Relaxed point defects in CaSn2P2 (P63/mmc)

Each is one defect in a periodic cell, named by the atoms that it adds and removes. Nearby atoms may have rearranged, and its site needn't be the most stable one. Unless it was free, the lattice is the bulk crystal's, which may come from another functional.

One interstitial Mg atom (Ca14MgP28Sn28), relaxed in r2SCAN+rVV10:
71
Lattice="7.836 6.7862 0 9.795 -3.3931 0 -3.918 0 -21.569" pbc="T T T"
Ca 3.9 6.764 -21.564
P 1.972 1.044 -19.876
P 9.737 1.129 -19.876
P 3.877 4.468 -19.813
P 7.772 4.5 -19.761
P 3.874 -2.301 -19.701
P -1.998 1.096 -19.693
P 5.855 1.084 -19.726
Mg 0.062 2.262 -18.664
Sn 11.678 2.139 -18.494
Sn 3.823 2.198 -18.482
Sn 1.889 -1.127 -18.356
Sn 7.849 2.215 -18.361
Sn 5.861 -1.186 -18.289
Sn 5.82 5.609 -18.339
Sn 1.726 3.242 -16.377
Sn 11.697 2.253 -14.16
Sn 1.954 -1.153 -14.107
Sn 5.836 -1.101 -14.081
Sn 3.897 2.236 -14.15
Sn 7.775 2.251 -14.086
Sn 5.887 5.667 -14.147
Sn 9.797 -1.107 -13.999
P 3.882 4.529 -12.795
P 7.808 -2.256 -12.697
P 1.955 1.129 -12.696
P 9.772 1.168 -12.686
P 7.806 4.535 -12.695
P 11.723 4.572 -12.656
P 5.892 1.111 -12.61
Ca -0.013 0.008 -10.862
Ca 11.748 0.014 -10.875
Ca 5.856 3.403 -10.879
Ca 9.774 3.43 -10.851
Ca 13.68 3.4 -10.884
Ca 3.919 0.021 -10.824
Ca 7.836 0.004 -10.825
P 5.855 5.671 -9.057
P 1.941 -1.11 -9.015
P 5.869 -1.129 -9.013
P 9.799 -1.121 -9.026
P 3.906 2.29 -9.024
P 7.824 2.283 -9.025
P 11.743 2.273 -9.045
Sn 7.831 -2.252 -7.611
Sn 1.951 1.161 -7.595
Sn 5.862 1.158 -7.607
Sn 9.785 1.157 -7.614
Sn 11.732 4.534 -7.606
Sn 3.903 4.562 -7.613
Sn 7.799 4.557 -7.61
Sn 7.798 -2.288 -3.293
Sn 1.917 1.087 -3.295
Sn 5.835 1.097 -3.299
Sn 9.769 1.088 -3.301
Sn 13.68 1.106 -3.282
Sn 7.802 4.503 -3.291
Sn 11.706 4.495 -3.284
P 5.84 -1.165 -1.875
P 9.771 -1.181 -1.866
P 3.874 2.217 -1.879
P 7.814 2.216 -1.892
P 11.716 2.218 -1.87
P 15.647 2.236 -1.866
P 9.756 5.616 -1.856
Ca 7.82 -0.055 -0.056
Ca 5.841 3.345 -0.091
Ca 11.717 -0.054 -0.03
Ca 3.869 -0.038 -0.023
Ca 9.768 3.343 -0.048
Ca 13.668 3.379 -0.04

One interstitial Mg atom (Ca14MgP28Sn28, charge -2), loosely relaxed in r2SCAN+rVV10:
71
Lattice="7.836 6.7862 0 9.795 -3.3931 0 -3.918 0 -21.569" pbc="T T T"
Ca 0.034 -0.138 -21.564
P 5.934 1.045 -19.915
P 3.911 -2.422 -19.835
P -1.896 1.002 -19.76
P 2.027 0.976 -19.792
P 9.835 0.968 -19.781
P 3.95 4.419 -19.763
P 7.875 4.398 -19.792
Mg 5.884 -1.239 -18.698
Sn 0.063 2.099 -18.365
Sn 4.018 2.085 -18.438
Sn 7.828 2.086 -18.369
Sn 11.779 2.158 -18.374
Sn 5.951 5.526 -18.362
Sn 2.084 -1.276 -18.324
Sn 5.208 0.114 -16.321
Sn 3.972 2.128 -14.329
Sn 1.976 -1.119 -14.133
Sn 9.777 -1.107 -14.071
Sn 7.783 2.268 -14.091
Sn 11.786 2.265 -14.016
Sn 5.824 5.634 -14.001
Sn 5.852 -1.115 -13.861
P 1.961 1.144 -12.719
P 7.858 -2.247 -12.595
P 5.835 1.202 -12.597
P 9.762 1.156 -12.647
P 7.794 4.545 -12.614
P 11.688 4.553 -12.591
P 3.887 4.603 -12.547
Ca 11.741 0.031 -10.876
Ca 0.004 0.014 -10.837
Ca 7.811 0.048 -10.83
Ca 3.87 0.057 -10.826
Ca 9.735 3.413 -10.818
Ca 13.685 3.445 -10.79
Ca 5.831 3.466 -10.807
P 1.932 -1.092 -8.967
P 5.841 -1.071 -8.977
P 9.772 -1.089 -9.005
P 3.873 2.31 -8.971
P 7.795 2.303 -8.964
P 11.71 2.299 -8.973
P 5.852 5.711 -8.945
Sn 7.808 -2.182 -7.562
Sn 1.908 1.189 -7.557
Sn 5.823 1.189 -7.553
Sn 9.751 1.169 -7.56
Sn 13.662 1.185 -7.551
Sn 11.721 4.57 -7.558
Sn 7.805 4.574 -7.542
Sn 7.872 -2.409 -3.294
Sn 2.014 1.009 -3.301
Sn 5.922 1.006 -3.292
Sn 9.828 1.008 -3.293
Sn 13.763 1.002 -3.289
Sn 7.869 4.404 -3.285
Sn 11.788 4.401 -3.3
P 5.919 -1.272 -1.886
P 9.845 -1.273 -1.893
P 3.973 2.123 -1.871
P 7.879 2.135 -1.872
P 11.799 2.126 -1.894
P 15.716 2.121 -1.857
P 9.836 5.536 -1.881
Ca 7.88 -0.143 -0.045
Ca 11.809 -0.137 -0.034
Ca 13.729 3.249 -0.01
Ca 5.93 3.255 -0.001
Ca 9.845 3.291 -0.029
Ca 7.879 6.666 -0.005

One interstitial Mg atom (Ca14MgP28Sn28, charge -1, atomic moments summing to 0.4 μB), loosely relaxed in r2SCAN+rVV10:
71
Lattice="7.836 6.7862 0 9.795 -3.3931 0 -3.918 0 -21.569" pbc="T T T"
P 5.918 1.043 -19.887
P 3.908 -2.423 -19.846
P 2.019 0.983 -19.815
P 9.829 0.975 -19.793
P 3.945 4.414 -19.774
P 7.86 4.379 -19.802
P -1.913 0.998 -19.731
Mg 5.857 -1.223 -18.677
Sn 2.035 -1.291 -18.401
Sn 0.066 2.105 -18.374
Sn 3.995 2.089 -18.448
Sn 7.844 2.09 -18.403
Sn 11.775 2.154 -18.385
Sn 5.932 5.512 -18.357
Sn 4.561 -0.265 -16.266
Sn 2.03 -1.104 -14.182
Sn 3.975 2.226 -14.198
Sn 9.789 -1.071 -14.085
Sn 7.84 2.343 -14.022
Sn 11.799 2.283 -14.023
Sn 5.891 5.636 -14.003
Sn 5.877 -1.104 -13.855
P 1.983 1.165 -12.749
P 7.878 -2.236 -12.618
P 5.873 1.196 -12.609
P 9.791 1.179 -12.632
P 3.919 4.594 -12.576
P 11.715 4.564 -12.602
P 7.812 4.56 -12.549
Ca 11.762 0.047 -10.856
Ca 0.027 0.031 -10.821
Ca 3.892 0.061 -10.82
Ca 7.841 0.057 -10.805
Ca 9.763 3.43 -10.786
Ca 13.71 3.444 -10.79
Ca 5.855 3.46 -10.777
P 1.957 -1.076 -8.965
P 5.867 -1.07 -8.98
P 9.8 -1.082 -9.001
P 3.894 2.313 -8.97
P 11.742 2.307 -8.974
P 7.821 2.307 -8.948
P 5.876 5.723 -8.947
Sn 7.834 -2.173 -7.557
Sn 9.788 1.176 -7.555
Sn 13.692 1.193 -7.55
Sn 11.747 4.581 -7.558
Sn 1.935 1.196 -7.55
Sn 5.845 1.188 -7.546
Sn 7.83 4.59 -7.541
Sn 7.862 -2.403 -3.291
Sn 2.007 1.003 -3.3
Sn 5.907 0.999 -3.298
Sn 9.826 0.997 -3.305
Sn 13.761 0.995 -3.296
Sn 7.87 4.401 -3.295
Sn 11.781 4.397 -3.3
P 5.906 -1.271 -1.884
P 9.84 -1.276 -1.897
P 3.963 2.122 -1.873
P 7.872 2.125 -1.892
P 11.792 2.115 -1.901
P 15.716 2.119 -1.871
P 9.832 5.529 -1.879
Ca 7.873 -0.146 -0.068
Ca 9.83 3.272 -0.058
Ca 3.936 -0.135 -0.003
Ca 11.796 -0.144 -0.037
Ca 13.733 3.244 -0.041
Ca 5.922 3.258 -0.034
Ca 7.876 6.664 -0.017

One interstitial Mg atom (Ca32MgP64Sn64, charge +2), relaxed in r2SCAN+rVV10:
161
Lattice="15.672 0 0 7.836 13.5723 0 0 0 21.569" pbc="T T T"
Ca 15.685 6.779 0.007
Ca 13.723 10.175 0.007
Ca 17.644 10.174 0.009
P 1.98 1.13 1.738
P 13.705 1.132 1.735
P 7.844 11.283 1.738
P 5.879 1.122 1.816
P 9.809 1.122 1.814
P 3.923 4.512 1.815
P 7.844 4.512 1.804
P 11.763 4.513 1.812
P 5.889 7.911 1.814
P 9.8 7.91 1.813
P 13.719 7.907 1.832
P 17.643 7.907 1.836
P 15.68 11.306 1.837
P 15.678 4.476 1.899
P 11.726 11.317 1.897
P 19.633 11.319 1.891
Sn 15.68 2.164 3.105
Sn 9.726 12.479 3.107
Sn 21.634 12.479 3.101
Sn 3.93 2.258 3.224
Sn 7.846 2.263 3.23
Sn 11.761 2.259 3.222
Sn 5.896 5.642 3.229
Sn 9.796 5.642 3.229
Sn 7.847 9.036 3.224
Sn 13.689 5.654 3.266
Sn 17.672 5.651 3.268
Sn 11.751 9.009 3.266
Sn 15.683 9.042 3.255
Sn 19.617 9.013 3.265
Sn 13.738 12.46 3.267
Sn 17.627 12.46 3.265
Mg 23.501 13.569 5.393
Sn 13.667 5.67 7.517
Sn 17.651 5.666 7.516
Sn 11.731 9.024 7.518
Sn 19.595 9.03 7.52
Sn 15.662 9.058 7.53
Sn 13.718 12.476 7.516
Sn 17.604 12.478 7.519
Sn 3.911 2.272 7.561
Sn 7.826 2.281 7.555
Sn 11.742 2.274 7.56
Sn 5.873 5.66 7.555
Sn 9.774 5.658 7.555
Sn 7.827 9.052 7.562
Sn 15.662 2.18 7.676
Sn 9.706 12.494 7.681
Sn 21.615 12.494 7.682
P 15.655 4.492 8.886
P 17.622 7.922 8.948
P 11.707 11.333 8.887
P 15.659 11.322 8.948
P 19.611 11.337 8.893
P 1.961 1.146 9.047
P 5.86 1.137 8.969
P 9.788 1.14 8.969
P 13.687 1.146 9.047
P 3.902 4.527 8.969
P 7.821 4.53 8.98
P 11.741 4.528 8.97
P 5.868 7.928 8.971
P 9.781 7.925 8.972
P 13.699 7.923 8.953
P 7.824 11.299 9.048
Ca 3.931 0.004 10.842
Ca 7.828 0.011 10.801
Ca 11.724 0.007 10.843
Ca 5.869 3.404 10.813
Ca 9.782 3.405 10.813
Ca 13.697 3.424 10.84
Ca 17.627 3.424 10.84
Ca 7.827 6.793 10.814
Ca 11.745 6.796 10.804
Ca 15.664 6.794 10.777
Ca 19.582 6.796 10.802
Ca 9.801 10.172 10.842
Ca 13.703 10.191 10.778
Ca 17.623 10.19 10.775
Ca 21.525 10.173 10.843
Ca 15.663 0.01 10.898
P 3.913 2.276 12.642
P 7.83 2.273 12.635
P 11.746 2.278 12.643
P 5.869 5.669 12.636
P 9.791 5.67 12.637
P 13.715 5.677 12.627
P 17.617 5.677 12.627
P 7.83 9.059 12.644
P 11.76 9.064 12.629
P 15.667 9.061 12.599
P 19.571 9.065 12.627
P 13.712 12.442 12.627
P 17.622 12.442 12.626
P 15.666 2.289 12.656
P 9.802 12.447 12.656
P 21.531 12.448 12.657
Sn 13.719 7.935 14.042
Sn 17.61 7.936 14.042
Sn 15.666 11.306 14.042
Sn 1.957 1.145 14.069
Sn 5.873 1.134 14.053
Sn 9.782 1.133 14.052
Sn 13.698 1.147 14.069
Sn 3.904 4.542 14.054
Sn 7.827 4.534 14.056
Sn 11.751 4.544 14.054
Sn 15.664 4.554 14.066
Sn 5.858 7.929 14.053
Sn 9.796 7.928 14.055
Sn 7.829 11.314 14.07
Sn 11.763 11.313 14.067
Sn 19.565 11.313 14.066
Sn 1.978 1.13 18.285
Sn 5.894 1.117 18.301
Sn 9.804 1.117 18.3
Sn 13.721 1.13 18.283
Sn 3.925 4.526 18.301
Sn 7.849 4.518 18.298
Sn 11.773 4.527 18.299
Sn 15.687 4.538 18.287
Sn 5.88 7.912 18.3
Sn 9.818 7.911 18.299
Sn 13.74 7.921 18.311
Sn 17.63 7.92 18.311
Sn 7.849 11.297 18.284
Sn 11.783 11.296 18.288
Sn 15.685 11.291 18.312
Sn 19.588 11.295 18.286
P 3.936 2.259 19.712
P 7.852 2.257 19.718
P 11.768 2.261 19.71
P 15.688 2.274 19.698
P 5.89 5.653 19.717
P 9.813 5.653 19.716
P 13.738 5.662 19.725
P 17.638 5.662 19.727
P 7.852 9.041 19.71
P 11.781 9.048 19.725
P 19.592 9.048 19.725
P 9.822 12.431 19.697
P 13.732 12.427 19.727
P 17.644 12.426 19.725
P 21.553 12.431 19.696
P 15.688 9.046 19.754
Ca 1.977 3.408 21.512
Ca 5.89 3.388 21.541
Ca 9.805 3.388 21.539
Ca 13.718 3.409 21.511
Ca 7.848 6.775 21.539
Ca 11.765 6.78 21.549
Ca 5.875 10.156 21.509
Ca 9.821 10.156 21.512
Ca 7.847 13.566 21.455
Ca 11.786 13.561 21.513
Ca 19.581 13.562 21.509
Ca 3.93 6.78 21.551
Ca 15.684 13.567 21.552

One interstitial Mg atom (Ca32MgP64Sn64, charge +1, atomic moments summing to 0.4 μB), relaxed in r2SCAN+rVV10:
161
Lattice="15.672 0 0 7.836 13.5723 0 0 0 21.569" pbc="T T T"
P 1.964 1.133 1.764
P 5.875 1.128 1.801
P 9.792 1.129 1.801
P 13.701 1.133 1.762
P 3.914 4.522 1.801
P 7.833 4.522 1.797
P 11.753 4.522 1.802
P 15.671 4.512 1.827
P 5.874 7.915 1.801
P 9.795 7.917 1.802
P 13.71 7.915 1.806
P 17.63 7.916 1.804
P 7.833 11.298 1.761
P 11.744 11.314 1.828
P 15.671 11.309 1.803
P 19.595 11.313 1.83
Sn 15.668 2.207 3.149
Sn 9.746 12.465 3.149
Sn 21.597 12.468 3.149
Sn 3.922 2.265 3.212
Sn 7.835 2.267 3.22
Sn 11.748 2.265 3.212
Sn 5.88 5.653 3.22
Sn 9.791 5.653 3.22
Sn 13.705 5.658 3.233
Sn 17.64 5.66 3.231
Sn 7.836 9.043 3.211
Sn 11.752 9.04 3.234
Sn 15.673 9.049 3.226
Sn 19.592 9.037 3.232
Sn 13.722 12.448 3.23
Sn 17.622 12.449 3.232
Mg 0.007 0.004 5.392
Sn 15.671 2.208 7.635
Sn 3.926 2.266 7.572
Sn 7.838 2.268 7.564
Sn 11.75 2.266 7.573
Sn 5.884 5.653 7.565
Sn 9.794 5.654 7.564
Sn 13.708 5.659 7.551
Sn 17.643 5.661 7.553
Sn 7.838 9.043 7.574
Sn 11.755 9.04 7.55
Sn 15.675 9.05 7.558
Sn 19.594 9.038 7.552
Sn 13.725 12.449 7.554
Sn 17.624 12.449 7.553
Sn 9.749 12.466 7.634
Sn 21.6 12.468 7.635
P 1.967 1.133 9.019
P 5.878 1.13 8.983
P 9.794 1.129 8.984
P 13.704 1.133 9.022
P 3.917 4.523 8.983
P 7.837 4.523 8.987
P 11.756 4.523 8.983
P 15.674 4.513 8.957
P 5.875 7.915 8.984
P 9.797 7.917 8.983
P 13.712 7.915 8.978
P 17.632 7.916 8.98
P 7.836 11.299 9.023
P 11.747 11.315 8.956
P 15.672 11.309 8.981
P 19.598 11.314 8.955
Ca 7.839 0.001 10.819
Ca 1.967 3.409 10.838
Ca 5.882 3.396 10.819
Ca 9.798 3.395 10.819
Ca 13.713 3.41 10.837
Ca 3.92 6.788 10.818
Ca 7.84 6.787 10.818
Ca 11.759 6.789 10.817
Ca 15.676 6.791 10.814
Ca 5.87 10.169 10.837
Ca 9.811 10.17 10.837
Ca 13.719 10.179 10.814
Ca 17.633 10.18 10.814
Ca 11.773 13.571 10.837
Ca 19.578 13.57 10.837
Ca 0.005 0.003 10.864
P 3.926 2.268 12.649
P 7.843 2.267 12.647
P 11.761 2.268 12.647
P 5.884 5.661 12.646
P 9.803 5.661 12.645
P 13.722 5.664 12.648
P 17.636 5.664 12.648
P 7.844 9.054 12.648
P 11.765 9.053 12.648
P 15.679 9.054 12.639
P 19.594 9.054 12.648
P 13.722 12.442 12.648
P 17.637 12.443 12.648
P 15.679 2.273 12.655
P 9.807 12.444 12.655
P 21.551 12.444 12.654
Sn 1.967 1.136 14.074
Sn 5.884 1.133 14.067
Sn 9.799 1.133 14.066
Sn 13.714 1.135 14.073
Sn 3.923 4.529 14.067
Sn 7.841 4.527 14.065
Sn 11.758 4.529 14.065
Sn 15.677 4.533 14.072
Sn 5.882 7.919 14.066
Sn 9.801 7.918 14.066
Sn 13.722 7.922 14.063
Sn 17.633 7.922 14.063
Sn 7.84 11.309 14.074
Sn 11.764 11.31 14.073
Sn 15.677 11.309 14.063
Sn 19.59 11.31 14.072
Sn 1.964 1.135 18.279
Sn 5.881 1.132 18.286
Sn 9.796 1.133 18.287
Sn 13.711 1.135 18.28
Sn 3.92 4.528 18.287
Sn 7.838 4.526 18.288
Sn 11.755 4.528 18.288
Sn 15.673 4.532 18.281
Sn 5.878 7.918 18.287
Sn 9.797 7.918 18.287
Sn 13.719 7.922 18.29
Sn 17.629 7.922 18.29
Sn 7.838 11.308 18.28
Sn 11.761 11.309 18.28
Sn 15.674 11.308 18.29
Sn 19.587 11.309 18.281
P 3.923 2.267 19.705
P 7.84 2.266 19.707
P 11.758 2.267 19.706
P 15.676 2.273 19.698
P 5.881 5.66 19.707
P 9.8 5.66 19.708
P 13.719 5.663 19.706
P 17.633 5.663 19.705
P 7.84 9.052 19.706
P 11.762 9.053 19.705
P 15.676 9.053 19.715
P 19.591 9.053 19.705
P 9.805 12.443 19.698
P 13.719 12.441 19.705
P 17.634 12.442 19.705
P 21.548 12.443 19.699
Ca 0.002 0.002 21.489
Ca 7.836 0 21.535
Ca 5.879 3.395 21.534
Ca 9.795 3.395 21.535
Ca 13.71 3.409 21.517
Ca 17.636 3.409 21.516
Ca 3.918 6.787 21.535
Ca 7.837 6.786 21.535
Ca 11.756 6.788 21.536
Ca 15.673 6.79 21.54
Ca 9.807 10.169 21.516
Ca 13.716 10.179 21.54
Ca 17.631 10.179 21.54
Ca 21.538 10.169 21.516
Ca 11.77 13.57 21.516
Ca 19.575 13.569 21.516
